Relaxed structures from a DFT study of the Si vacancy at the Si core of the basal 90° Shockley partial in SiC (P63mc)

They can include metastable forms and reference structures, such as a clean host or a free molecule. Learned potentials proposed many of the starting structures, and made any amorphous part.

The defect in the dipole's cell (C448Si447, charge +2), relaxed in r2SCAN:
895
Lattice="19.5304 -20.1947 -1.4829 17.7455 20.1947 1.5496 0 0 12.3107" pbc="T T T"
C 7.011 -2.979 -0.084
Si 5.332 -2.253 -0.102
C 19.093 -17.969 -0.026
Si 20.896 -17.345 -0.03
C 15.681 -15.427 -0.001
C 20.979 -15.45 -0.008
Si 17.46 -14.8 -0.001
Si 22.774 -14.827 -0.004
C 17.497 -12.907 0.017
C 22.814 -12.919 0.02
Si 15.736 -12.275 0.02
Si 21.042 -12.284 0.02
Si 26.389 -12.318 0.041
C 10.43 -10.421 0.032
C 15.737 -10.397 0.035
C 21.055 -10.385 0.037
C 26.401 -10.396 0.045
Si 13.965 -9.779 0.038
Si 19.275 -9.757 0.039
Si 24.621 -9.751 0.042
C 8.65 -7.954 0.01
C 29.976 -7.83 0.045
Si 10.422 -7.357 0.041
C 31.812 -5.316 0.026
Si 6.936 -4.852 -0.031
Si 28.216 -4.642 0.028
C 33.722 -2.807 0
C 28.225 -2.663 0.001
Si 26.373 -2.315 0.045
Si 31.956 -2.154 -0.012
C 13.945 -7.901 0.053
C 19.257 -7.858 0.055
C 24.62 -7.826 0.052
Si 15.699 -7.257 0.059
Si 21.027 -7.226 0.056
Si 26.404 -7.196 0.053
C 10.415 -5.509 0.062
C 15.65 -5.374 0.08
C 20.98 -5.331 0.072
C 26.398 -5.254 0.059
Si 12.141 -4.819 0.083
Si 17.396 -4.725 0.08
Si 22.744 -4.684 0.072
C 12.087 -2.934 0.128
C 17.285 -2.832 0.1
C 22.638 -2.788 0.094
Si 15.484 -2.218 0.115
Si 20.796 -2.181 0.095
C 15.261 -0.333 0.143
C 20.588 -0.298 0.113
Si 18.771 0.328 0.114
Si 10.322 -2.408 0.155
Si 13.429 0.279 0.192
C 9.898 -0.574 0.45
C 8.31 -0.559 1.099
C 4.435 -2.875 1.449
Si 7.891 -2.391 1.442
C 2.925 -0.317 1.416
C 29.489 -0.192 1.397
Si 4.756 0.293 1.367
C 4.934 2.184 1.431
Si 6.776 2.767 1.437
Si 18.24 -17.331 1.516
C 23.654 -15.47 1.531
C 18.324 -15.44 1.534
Si 14.838 -14.769 1.543
Si 20.109 -14.81 1.535
Si 7.769 -7.35 1.542
C 7.781 -5.495 1.523
C 30.993 -2.758 1.54
Si 2.711 -2.213 1.454
Si 34.664 -2.185 1.533
Si 29.217 -2.071 1.536
C 34.858 -0.291 1.503
Si 36.673 0.335 1.509
Si 31.36 0.394 1.472
C 31.564 2.273 1.527
Si 33.352 2.882 1.529
C 6.818 4.676 1.492
C 12.209 9.776 1.548
Si 10.433 10.43 1.539
C 15.801 12.311 1.53
C 21.102 12.284 1.537
Si 17.586 12.933 1.529
Si 22.874 12.888 1.538
Si 12.246 12.969 1.525
C 17.643 14.826 1.508
C 22.91 14.763 1.514
Si 14.101 15.485 1.505
Si 19.436 15.453 1.503
C 19.55 17.351 1.473
Si 17.807 17.997 1.476
C 14.858 -12.891 1.558
C 20.151 -12.91 1.555
C 25.488 -12.944 1.573
Si 13.093 -12.27 1.562
Si 18.383 -12.28 1.558
Si 23.713 -12.295 1.564
C 13.089 -10.407 1.573
C 18.391 -10.39 1.575
C 23.728 -10.385 1.578
Si 11.315 -9.806 1.573
Si 16.616 -9.762 1.578
Si 27.294 -9.755 1.588
Si 21.946 -9.75 1.578
C 11.304 -7.947 1.581
C 16.593 -7.873 1.595
C 21.939 -7.838 1.592
C 27.3 -7.819 1.591
Si 13.056 -7.297 1.594
Si 18.357 -7.24 1.597
Si 23.717 -7.203 1.593
Si 29.089 -7.191 1.586
C 13.023 -5.425 1.618
C 18.304 -5.351 1.614
C 23.689 -5.282 1.604
C 29.104 -5.251 1.578
Si 9.544 -4.918 1.603
Si 14.755 -4.751 1.623
Si 20.06 -4.709 1.614
Si 30.934 -4.667 1.565
Si 25.47 -4.644 1.606
C 19.946 -2.815 1.631
C 25.424 -2.645 1.607
Si 18.13 -2.199 1.639
Si 23.52 -2.126 1.609
C 23.337 -0.25 1.617
Si 21.456 0.357 1.629
C 10.511 2.085 1.646
C 15.942 2.203 1.643
C 21.253 2.237 1.633
Si 12.304 2.768 1.643
Si 17.7 2.841 1.631
Si 22.969 2.909 1.645
Si 28.197 3.002 1.569
C 12.238 4.672 1.6
C 17.616 4.728 1.607
C 22.92 4.775 1.619
C 28.171 4.841 1.57
Si 8.626 5.284 1.558
Si 14.02 5.331 1.599
Si 19.376 5.371 1.606
Si 24.665 5.424 1.618
Si 29.949 5.443 1.561
C 8.636 7.219 1.551
C 13.993 7.239 1.576
C 19.341 7.261 1.585
C 24.648 7.289 1.592
C 29.95 7.309 1.572
Si 12.205 7.861 1.567
Si 17.558 7.882 1.578
Si 22.87 7.896 1.587
Si 28.181 7.919 1.576
C 17.552 9.773 1.557
C 22.86 9.764 1.568
Si 15.778 10.408 1.55
Si 21.091 10.399 1.559
Si 26.399 10.379 1.574
C 9.559 -3.088 1.665
C 14.656 -2.859 1.652
Si 12.87 -2.26 1.676
C 17.931 -0.314 1.654
Si 16.11 0.311 1.672
C 12.581 -0.378 1.758
C 26.53 2.117 1.795
Si 10.705 0.185 1.889
C 26.869 0.817 2.463
Si 7.491 0.206 2.747
C 5.617 -0.36 2.878
Si 28.789 0.613 2.909
Si 20.897 -17.344 3.048
Si 6.936 -4.852 3.047
C 7.011 -2.979 2.994
Si 5.332 -2.253 2.976
C 32.208 -0.262 3.003
Si 2.067 0.322 2.964
Si 34.023 0.352 3.038
C 7.683 2.105 2.967
C 2.234 2.214 2.986
Si 4.052 2.826 2.978
Si 5.929 5.331 3.032
C 14.974 14.843 3.047
C 20.289 14.808 3.047
Si 22.071 15.423 3.043
Si 16.779 15.467 3.043
C 16.887 17.366 3.019
C 19.095 -17.968 3.052
C 15.689 -15.422 3.078
C 20.98 -15.449 3.07
Si 17.464 -14.797 3.078
Si 22.775 -14.826 3.074
C 17.5 -12.905 3.095
C 22.814 -12.918 3.098
Si 15.739 -12.271 3.099
Si 21.042 -12.283 3.097
Si 26.389 -12.317 3.119
C 10.429 -10.417 3.11
C 15.738 -10.394 3.114
C 21.056 -10.384 3.113
C 26.4 -10.394 3.123
Si 13.965 -9.777 3.116
Si 19.275 -9.755 3.117
Si 24.621 -9.747 3.12
C 8.649 -7.954 3.088
C 13.944 -7.9 3.131
C 19.259 -7.856 3.132
C 24.622 -7.821 3.129
C 29.977 -7.83 3.126
Si 10.422 -7.357 3.119
Si 15.7 -7.257 3.137
Si 21.03 -7.223 3.134
Si 26.403 -7.18 3.129
C 10.415 -5.509 3.14
C 20.985 -5.326 3.146
C 31.814 -5.316 3.106
C 26.395 -5.238 3.134
Si 22.751 -4.675 3.147
Si 28.195 -4.59 3.112
C 22.659 -2.773 3.149
C 33.73 -2.809 3.078
C 28.198 -2.609 3.083
Si 31.968 -2.151 3.069
C 34.194 2.24 3.064
C 29.034 2.424 3.099
Si 9.544 2.691 3.137
Si 30.787 2.962 3.084
C 9.527 4.626 3.115
C 14.937 4.71 3.144
C 20.278 4.741 3.149
C 25.564 4.803 3.145
C 30.815 4.824 3.096
Si 11.32 5.294 3.13
Si 16.708 5.356 3.141
Si 27.31 5.467 3.116
C 11.311 7.219 3.107
C 16.673 7.253 3.12
C 21.997 7.272 3.13
C 27.297 7.32 3.114
Si 9.531 7.861 3.091
Si 14.885 7.872 3.112
Si 20.218 7.889 3.122
Si 25.523 7.913 3.124
C 9.539 9.787 3.079
C 14.884 9.773 3.092
C 20.209 9.77 3.101
C 25.513 9.769 3.114
Si 13.107 10.414 3.084
Si 18.439 10.406 3.093
Si 23.74 10.387 3.104
C 13.128 12.329 3.068
C 18.459 12.301 3.071
C 23.741 12.258 3.083
Si 14.923 12.944 3.065
Si 20.236 12.92 3.071
C 15.65 -5.374 3.157
Si 12.141 -4.819 3.161
Si 17.397 -4.725 3.157
C 12.086 -2.934 3.206
C 17.285 -2.833 3.176
Si 10.321 -2.408 3.232
Si 15.485 -2.218 3.192
Si 20.813 -2.18 3.162
Si 26.33 -2.024 3.166
C 15.262 -0.333 3.219
C 20.625 -0.296 3.17
C 26.001 -0.062 3.212
Si 18.788 0.329 3.181
Si 24.108 0.418 3.183
C 13.248 2.17 3.194
C 18.612 2.218 3.171
C 23.868 2.283 3.179
Si 15.02 2.819 3.177
Si 20.355 2.858 3.17
Si 25.561 2.957 3.249
Si 22.026 5.394 3.153
Si 13.429 0.278 3.269
C 9.898 -0.574 3.528
C 8.309 -0.559 4.177
C 29.592 -0.182 4.426
Si 4.755 0.293 4.445
C 4.434 -2.875 4.527
Si 7.891 -2.392 4.519
Si 2.711 -2.213 4.532
C 2.923 -0.317 4.495
Si 31.405 0.395 4.534
C 4.934 2.184 4.509
Si 6.776 2.767 4.515
C 19.55 17.351 4.55
C 17.995 19.893 4.529
Si 18.243 -17.33 4.596
C 23.654 -15.47 4.609
C 18.326 -15.439 4.613
Si 14.837 -14.77 4.621
Si 20.11 -14.809 4.613
C 14.858 -12.891 4.636
C 20.151 -12.909 4.633
Si 13.095 -12.267 4.642
Si 18.384 -12.279 4.636
Si 23.713 -12.294 4.641
Si 7.768 -7.35 4.62
C 7.781 -5.496 4.601
Si 30.931 -4.663 4.643
C 30.998 -2.756 4.618
Si 34.668 -2.184 4.612
Si 29.222 -2.05 4.597
C 34.864 -0.29 4.581
Si 36.675 0.335 4.587
C 31.59 2.279 4.608
Si 33.366 2.887 4.611
C 6.818 4.677 4.57
C 28.182 4.883 4.65
Si 8.626 5.285 4.636
Si 29.956 5.463 4.64
C 8.636 7.219 4.629
Si 12.205 7.861 4.644
C 12.209 9.777 4.625
C 17.552 9.773 4.635
C 22.86 9.765 4.646
Si 10.433 10.431 4.618
Si 15.778 10.408 4.628
Si 21.09 10.399 4.637
C 15.801 12.311 4.608
C 21.102 12.284 4.614
Si 17.586 12.933 4.606
Si 22.873 12.889 4.616
Si 12.247 12.97 4.604
C 17.643 14.826 4.586
C 22.909 14.764 4.591
Si 14.103 15.485 4.584
Si 19.436 15.453 4.581
Si 17.807 17.997 4.553
C 25.487 -12.944 4.651
C 13.089 -10.404 4.653
C 18.391 -10.39 4.652
C 23.728 -10.384 4.654
Si 11.314 -9.806 4.653
Si 16.616 -9.761 4.656
Si 21.946 -9.75 4.656
Si 27.293 -9.75 4.664
C 11.304 -7.946 4.659
C 16.594 -7.872 4.673
C 21.937 -7.84 4.669
C 27.299 -7.812 4.666
Si 13.056 -7.297 4.672
Si 18.357 -7.239 4.674
Si 23.714 -7.2 4.671
Si 29.085 -7.178 4.662
C 13.023 -5.425 4.695
C 18.305 -5.35 4.691
C 23.683 -5.287 4.679
C 29.098 -5.237 4.65
Si 9.544 -4.918 4.681
Si 14.756 -4.751 4.701
Si 20.062 -4.708 4.689
Si 25.46 -4.619 4.675
C 9.559 -3.088 4.743
C 14.657 -2.859 4.729
C 19.953 -2.813 4.7
C 25.391 -2.685 4.677
Si 18.135 -2.199 4.712
Si 23.513 -2.137 4.697
C 17.94 -0.314 4.721
C 23.29 -0.258 4.719
Si 16.114 0.311 4.745
Si 21.45 0.349 4.715
C 10.511 2.085 4.723
C 15.943 2.203 4.719
C 21.256 2.234 4.709
Si 12.304 2.768 4.72
Si 17.701 2.84 4.707
Si 22.981 2.889 4.725
Si 28.178 3.052 4.654
C 12.238 4.672 4.678
C 17.617 4.728 4.684
C 22.925 4.764 4.692
Si 14.02 5.331 4.677
Si 19.377 5.37 4.683
Si 24.665 5.426 4.695
C 13.993 7.239 4.654
C 19.341 7.26 4.663
C 24.649 7.292 4.664
C 29.956 7.325 4.651
Si 17.558 7.882 4.656
Si 22.871 7.897 4.664
Si 28.182 7.925 4.655
Si 26.398 10.38 4.652
Si 12.87 -2.26 4.754
C 12.581 -0.378 4.835
C 26.434 2.414 4.784
Si 10.706 0.185 4.967
Si 26.682 0.603 5.054
Si 7.491 0.206 5.825
C 5.616 -0.359 5.955
Si 2.066 0.322 6.043
Si 28.857 0.568 5.955
C 7.683 2.105 6.044
C 19.094 -17.969 6.133
Si 20.897 -17.344 6.127
C 20.98 -15.449 6.149
Si 6.936 -4.852 6.125
C 7.011 -2.979 6.072
Si 5.332 -2.253 6.054
Si 31.97 -2.151 6.145
C 32.221 -0.262 6.083
Si 34.027 0.352 6.118
C 2.234 2.214 6.065
C 34.201 2.24 6.145
Si 4.052 2.826 6.056
Si 5.929 5.331 6.11
C 13.129 12.328 6.145
C 18.459 12.301 6.149
Si 14.923 12.944 6.143
Si 20.236 12.92 6.148
C 14.976 14.842 6.125
C 20.289 14.809 6.125
Si 22.071 15.423 6.121
Si 16.78 15.466 6.121
C 16.89 17.365 6.097
C 15.686 -15.424 6.155
Si 17.462 -14.799 6.156
Si 22.774 -14.826 6.152
C 17.499 -12.906 6.173
C 22.814 -12.919 6.175
Si 15.738 -12.273 6.178
Si 21.042 -12.284 6.175
Si 26.389 -12.317 6.196
C 10.429 -10.419 6.19
C 15.738 -10.395 6.193
C 21.055 -10.386 6.191
C 26.4 -10.394 6.199
Si 13.965 -9.778 6.196
Si 19.275 -9.757 6.195
Si 24.621 -9.747 6.196
C 8.649 -7.955 6.166
C 13.945 -7.9 6.21
C 19.257 -7.858 6.21
C 24.619 -7.823 6.206
C 29.975 -7.827 6.2
Si 10.422 -7.357 6.197
Si 15.7 -7.257 6.215
Si 21.027 -7.226 6.211
Si 26.4 -7.175 6.204
C 10.415 -5.509 6.218
C 15.651 -5.373 6.235
C 20.979 -5.33 6.224
C 31.814 -5.318 6.182
C 26.387 -5.241 6.209
Si 12.141 -4.819 6.238
Si 17.398 -4.725 6.234
Si 22.746 -4.684 6.223
Si 28.186 -4.579 6.185
C 22.643 -2.786 6.233
C 33.732 -2.811 6.155
C 28.174 -2.598 6.156
Si 20.805 -2.181 6.241
C 20.6 -0.298 6.249
C 18.609 2.217 6.248
C 29.016 2.408 6.162
Si 9.544 2.691 6.214
Si 20.355 2.857 6.246
Si 30.777 2.955 6.154
C 9.527 4.626 6.193
C 14.937 4.71 6.221
C 20.279 4.74 6.225
C 25.545 4.84 6.242
C 30.814 4.822 6.171
Si 11.32 5.295 6.207
Si 16.709 5.355 6.218
Si 22.03 5.389 6.229
Si 27.301 5.477 6.198
C 11.311 7.22 6.185
C 16.673 7.253 6.197
C 22 7.269 6.206
C 27.296 7.329 6.195
Si 9.531 7.862 6.169
Si 14.885 7.872 6.19
Si 20.22 7.888 6.199
Si 25.521 7.912 6.205
C 9.537 9.788 6.156
C 14.884 9.773 6.17
C 20.21 9.769 6.179
C 25.511 9.769 6.192
Si 13.108 10.414 6.162
Si 18.439 10.406 6.171
Si 23.739 10.388 6.182
C 23.741 12.259 6.161
C 12.087 -2.934 6.283
C 17.288 -2.832 6.251
Si 10.322 -2.408 6.31
Si 15.486 -2.218 6.268
Si 26.242 -2.075 6.261
C 15.264 -0.333 6.293
Si 13.431 0.279 6.345
Si 18.779 0.327 6.257
Si 24.048 0.381 6.31
C 13.248 2.17 6.271
C 23.866 2.267 6.266
Si 15.02 2.818 6.253
Si 25.558 2.991 6.304
C 25.833 -0.227 6.451
C 9.898 -0.575 6.606
C 8.31 -0.559 7.255
C 29.615 -0.198 7.51
Si 4.755 0.293 7.523
C 4.434 -2.875 7.605
Si 7.891 -2.391 7.597
Si 2.711 -2.213 7.61
C 2.923 -0.317 7.573
Si 31.404 0.388 7.614
C 4.934 2.184 7.587
Si 6.776 2.767 7.593
C 6.818 4.677 7.647
C 19.55 17.351 7.628
Si 17.807 17.997 7.632
C 17.993 19.893 7.61
Si 18.238 -17.332 7.675
C 23.654 -15.47 7.687
C 18.322 -15.441 7.691
Si 14.829 -14.777 7.697
Si 20.108 -14.811 7.691
C 14.854 -12.897 7.713
C 20.15 -12.911 7.711
C 25.488 -12.944 7.728
Si 13.091 -12.274 7.719
Si 18.383 -12.281 7.714
Si 23.712 -12.295 7.719
C 13.088 -10.409 7.732
C 18.39 -10.391 7.731
C 23.727 -10.386 7.732
Si 11.314 -9.808 7.731
Si 16.615 -9.763 7.735
Si 21.944 -9.753 7.733
Si 27.293 -9.751 7.74
C 11.305 -7.948 7.737
C 21.932 -7.846 7.747
C 27.298 -7.815 7.741
Si 7.769 -7.351 7.698
Si 23.708 -7.21 7.747
Si 29.084 -7.179 7.736
C 7.781 -5.496 7.679
C 29.095 -5.239 7.723
Si 30.929 -4.666 7.717
C 30.996 -2.763 7.691
Si 34.665 -2.185 7.69
Si 29.214 -2.058 7.661
C 34.855 -0.29 7.668
Si 36.671 0.335 7.67
C 31.581 2.274 7.682
Si 33.359 2.885 7.686
Si 28.162 3.027 7.716
C 28.176 4.868 7.723
Si 8.626 5.285 7.713
Si 29.948 5.454 7.714
C 8.636 7.219 7.706
C 13.993 7.239 7.731
C 19.342 7.26 7.74
C 29.954 7.319 7.727
Si 12.205 7.862 7.722
Si 17.559 7.882 7.733
Si 22.87 7.899 7.744
Si 28.181 7.922 7.735
C 12.208 9.777 7.703
C 17.552 9.772 7.713
C 22.859 9.766 7.724
Si 10.432 10.433 7.694
Si 15.778 10.408 7.705
Si 21.09 10.399 7.715
Si 26.398 10.378 7.731
C 15.801 12.311 7.686
C 21.101 12.284 7.692
Si 17.587 12.933 7.684
Si 22.873 12.888 7.694
Si 12.246 12.97 7.681
C 17.644 14.826 7.664
C 22.909 14.764 7.669
Si 14.102 15.484 7.661
Si 19.436 15.453 7.659
C 16.593 -7.873 7.751
Si 13.057 -7.297 7.75
Si 18.356 -7.24 7.752
C 13.023 -5.424 7.773
C 18.303 -5.351 7.769
C 23.67 -5.305 7.759
Si 9.544 -4.918 7.758
Si 14.756 -4.751 7.778
Si 20.06 -4.71 7.767
Si 25.446 -4.65 7.758
C 9.559 -3.088 7.821
C 14.658 -2.858 7.806
C 19.949 -2.815 7.781
C 25.355 -2.75 7.785
Si 12.871 -2.26 7.831
Si 18.132 -2.198 7.79
Si 23.49 -2.154 7.784
C 17.929 -0.313 7.799
C 23.209 -0.278 7.819
Si 16.11 0.311 7.822
Si 21.409 0.344 7.802
C 10.511 2.085 7.801
C 15.941 2.203 7.796
C 21.246 2.233 7.789
C 26.424 2.388 7.832
Si 12.304 2.768 7.798
Si 17.699 2.84 7.784
Si 22.976 2.884 7.797
C 12.238 4.672 7.755
C 17.617 4.728 7.761
C 22.921 4.762 7.773
Si 14.021 5.331 7.754
Si 19.378 5.37 7.76
Si 24.66 5.432 7.779
C 24.645 7.297 7.753
C 12.582 -0.378 7.912
Si 10.706 0.185 8.044
Si 26.612 0.548 8.063
Si 7.491 0.206 8.902
C 5.617 -0.36 9.033
Si 28.792 0.543 8.993
C 7.011 -2.979 9.149
Si 5.332 -2.253 9.131
Si 2.066 0.322 9.121
C 7.684 2.105 9.122
C 2.234 2.214 9.143
Si 4.052 2.826 9.134
C 19.092 -17.97 9.21
Si 20.896 -17.345 9.204
C 20.979 -15.45 9.226
C 15.678 -15.429 9.232
Si 17.458 -14.802 9.233
Si 22.774 -14.827 9.23
C 8.65 -7.955 9.244
Si 6.936 -4.852 9.202
C 33.727 -2.81 9.233
C 28.165 -2.613 9.229
Si 31.962 -2.155 9.219
C 32.189 -0.263 9.181
Si 34.011 0.351 9.206
C 34.191 2.238 9.224
C 28.995 2.38 9.228
Si 30.757 2.941 9.223
C 30.805 4.81 9.246
Si 5.929 5.331 9.188
Si 9.531 7.861 9.246
C 9.537 9.788 9.233
C 14.884 9.773 9.247
Si 13.107 10.414 9.239
Si 18.439 10.406 9.249
C 13.128 12.328 9.222
C 18.459 12.301 9.227
C 23.741 12.257 9.239
Si 14.923 12.944 9.221
Si 20.236 12.92 9.226
C 14.975 14.842 9.203
C 20.289 14.808 9.203
Si 22.071 15.423 9.199
Si 16.779 15.466 9.199
C 16.889 17.365 9.176
C 17.496 -12.908 9.25
C 22.814 -12.919 9.253
Si 15.735 -12.277 9.255
Si 21.041 -12.285 9.253
Si 26.389 -12.318 9.274
C 10.429 -10.423 9.267
C 15.737 -10.398 9.27
C 21.054 -10.388 9.269
C 26.4 -10.395 9.277
Si 13.964 -9.78 9.273
Si 19.274 -9.758 9.272
Si 24.62 -9.751 9.274
C 13.945 -7.902 9.287
C 19.255 -7.86 9.288
C 24.618 -7.828 9.284
C 29.976 -7.831 9.275
Si 10.422 -7.357 9.275
Si 15.7 -7.257 9.292
Si 21.025 -7.229 9.288
Si 26.401 -7.19 9.283
C 10.415 -5.509 9.296
C 15.651 -5.373 9.313
C 20.976 -5.333 9.304
C 26.387 -5.259 9.29
C 31.814 -5.319 9.258
Si 12.142 -4.819 9.316
Si 17.397 -4.725 9.312
Si 22.741 -4.691 9.301
Si 28.184 -4.591 9.256
C 17.287 -2.832 9.331
C 22.634 -2.794 9.325
Si 15.486 -2.217 9.347
Si 20.793 -2.181 9.325
Si 26.232 -2.084 9.315
C 20.568 -0.299 9.336
Si 18.763 0.327 9.339
C 13.248 2.171 9.349
C 18.604 2.218 9.327
C 23.854 2.256 9.343
Si 9.544 2.691 9.292
Si 15.019 2.818 9.331
Si 20.349 2.859 9.323
C 9.527 4.626 9.271
C 14.937 4.71 9.299
C 20.276 4.742 9.304
C 25.548 4.809 9.326
Si 11.32 5.294 9.284
Si 16.709 5.355 9.296
Si 22.026 5.392 9.303
Si 27.299 5.457 9.274
C 11.311 7.22 9.262
C 16.673 7.253 9.274
C 21.998 7.271 9.284
C 27.296 7.314 9.274
Si 14.885 7.872 9.267
Si 20.219 7.888 9.277
Si 25.522 7.907 9.288
C 20.209 9.769 9.256
C 25.512 9.765 9.273
Si 23.74 10.386 9.26
C 12.087 -2.934 9.361
Si 10.322 -2.408 9.388
C 15.263 -0.332 9.373
Si 13.43 0.279 9.424
Si 24.006 0.365 9.369
Si 25.556 2.949 9.369
C 25.791 -0.249 9.527
C 9.899 -0.574 9.683
C 8.31 -0.559 10.332
C 2.925 -0.317 10.65
C 29.486 -0.193 10.615
Si 4.756 0.293 10.6
C 4.435 -2.875 10.683
Si 7.891 -2.391 10.674
Si 2.711 -2.213 10.687
Si 29.208 -2.074 10.725
C 34.852 -0.291 10.746
Si 36.669 0.335 10.747
Si 31.346 0.391 10.703
C 4.934 2.184 10.664
Si 6.776 2.767 10.67
C 6.818 4.676 10.725
C 17.643 14.826 10.742
C 22.909 14.763 10.747
Si 14.101 15.484 10.737
Si 19.435 15.453 10.737
C 19.549 17.351 10.706
Si 17.806 17.997 10.71
C 17.992 19.893 10.689
Si 18.236 -17.333 10.75
C 23.654 -15.47 10.764
C 18.321 -15.442 10.768
Si 14.825 -14.784 10.774
Si 20.107 -14.811 10.768
C 14.851 -12.901 10.791
C 20.15 -12.911 10.789
C 25.488 -12.944 10.806
Si 13.089 -12.277 10.794
Si 18.382 -12.281 10.792
Si 23.712 -12.296 10.797
C 13.088 -10.412 10.808
C 18.39 -10.392 10.808
C 23.727 -10.387 10.81
Si 11.315 -9.808 10.807
Si 16.615 -9.763 10.811
Si 21.944 -9.754 10.811
Si 27.294 -9.756 10.819
C 11.305 -7.948 10.814
C 16.593 -7.873 10.828
C 21.933 -7.845 10.825
C 27.299 -7.821 10.821
Si 7.769 -7.35 10.775
Si 13.056 -7.298 10.827
Si 18.356 -7.24 10.83
Si 23.71 -7.214 10.825
Si 29.087 -7.191 10.811
C 7.782 -5.496 10.756
C 18.303 -5.351 10.848
C 23.673 -5.302 10.839
C 29.101 -5.253 10.794
Si 9.544 -4.918 10.836
Si 20.059 -4.71 10.847
Si 25.452 -4.678 10.831
Si 30.931 -4.668 10.792
C 30.989 -2.76 10.765
Si 34.662 -2.185 10.767
C 31.561 2.269 10.758
Si 33.347 2.88 10.763
Si 28.151 2.98 10.788
C 12.238 4.672 10.833
C 17.616 4.728 10.84
C 22.918 4.77 10.849
C 28.167 4.832 10.802
Si 8.626 5.284 10.791
Si 14.021 5.331 10.832
Si 19.376 5.371 10.838
Si 29.94 5.437 10.79
C 8.636 7.219 10.784
C 13.993 7.239 10.809
C 19.341 7.261 10.818
C 24.65 7.278 10.835
C 29.949 7.306 10.805
Si 12.205 7.861 10.799
Si 17.558 7.882 10.811
Si 22.872 7.891 10.822
Si 28.18 7.916 10.811
C 12.209 9.776 10.78
C 17.552 9.773 10.791
C 22.861 9.761 10.802
Si 10.433 10.43 10.77
Si 15.778 10.408 10.783
Si 21.091 10.397 10.792
Si 26.399 10.378 10.808
C 15.801 12.311 10.763
C 21.102 12.283 10.77
Si 17.586 12.933 10.762
Si 22.874 12.888 10.772
Si 12.246 12.969 10.758
C 13.023 -5.425 10.851
Si 14.756 -4.751 10.856
C 9.559 -3.088 10.898
C 14.657 -2.858 10.885
C 19.945 -2.815 10.865
C 25.371 -2.739 10.866
Si 12.87 -2.26 10.909
Si 18.129 -2.198 10.872
Si 23.474 -2.144 10.869
C 17.928 -0.313 10.886
C 23.176 -0.275 10.887
Si 16.108 0.311 10.905
Si 21.392 0.346 10.877
C 10.511 2.085 10.879
C 15.94 2.203 10.875
C 21.244 2.235 10.867
C 26.419 2.309 10.936
Si 12.304 2.768 10.876
Si 17.698 2.841 10.864
Si 22.968 2.903 10.863
Si 24.669 5.406 10.863
C 12.582 -0.378 10.99
Si 10.706 0.185 11.122
Si 26.311 0.419 11.26
Si 7.492 0.206 11.98
C 5.617 -0.36 12.11
Si 28.708 0.506 12.148
Si 2.067 0.322 12.197
C 7.684 2.105 12.2
C 2.234 2.214 12.22
Si 4.052 2.826 12.211
C 32.171 -0.263 12.251
Si 34.004 0.351 12.279
Si 24.059 0.46 12.346
C 34.187 2.237 12.299
C 28.971 2.344 12.311
Si 30.748 2.925 12.302
C 9.527 4.626 12.348
C 30.795 4.796 12.326
Si 5.929 5.331 12.265
C 11.311 7.219 12.34
C 27.296 7.308 12.35
Si 9.531 7.86 12.323
Si 14.885 7.872 12.345
C 9.539 9.787 12.311
C 14.884 9.773 12.325
C 20.209 9.769 12.334
C 25.514 9.766 12.348
Si 13.107 10.413 12.317
Si 18.439 10.406 12.326
Si 23.74 10.385 12.338
C 13.128 12.328 12.3
C 18.459 12.301 12.305
C 23.742 12.257 12.316
Si 14.922 12.944 12.299
Si 20.236 12.919 12.304
C 14.974 14.843 12.28
C 20.289 14.808 12.28
Si 22.071 15.423 12.277
Si 16.779 15.467 12.276
C 16.886 17.366 12.254
C 13.247 2.171 12.427
C 18.607 2.218 12.407
C 23.84 2.31 12.421
Si 9.544 2.691 12.37
Si 15.019 2.819 12.41
Si 20.351 2.861 12.401
C 14.937 4.71 12.377
C 20.276 4.742 12.383
C 25.568 4.77 12.426
Si 11.32 5.294 12.362
Si 16.708 5.356 12.374
Si 22.025 5.393 12.384
Si 27.306 5.449 12.35
C 16.673 7.253 12.352
C 21.996 7.271 12.363
Si 20.218 7.889 12.354
Si 25.524 7.908 12.362
Si 25.571 2.899 12.469
C 17.995 19.892 13.764
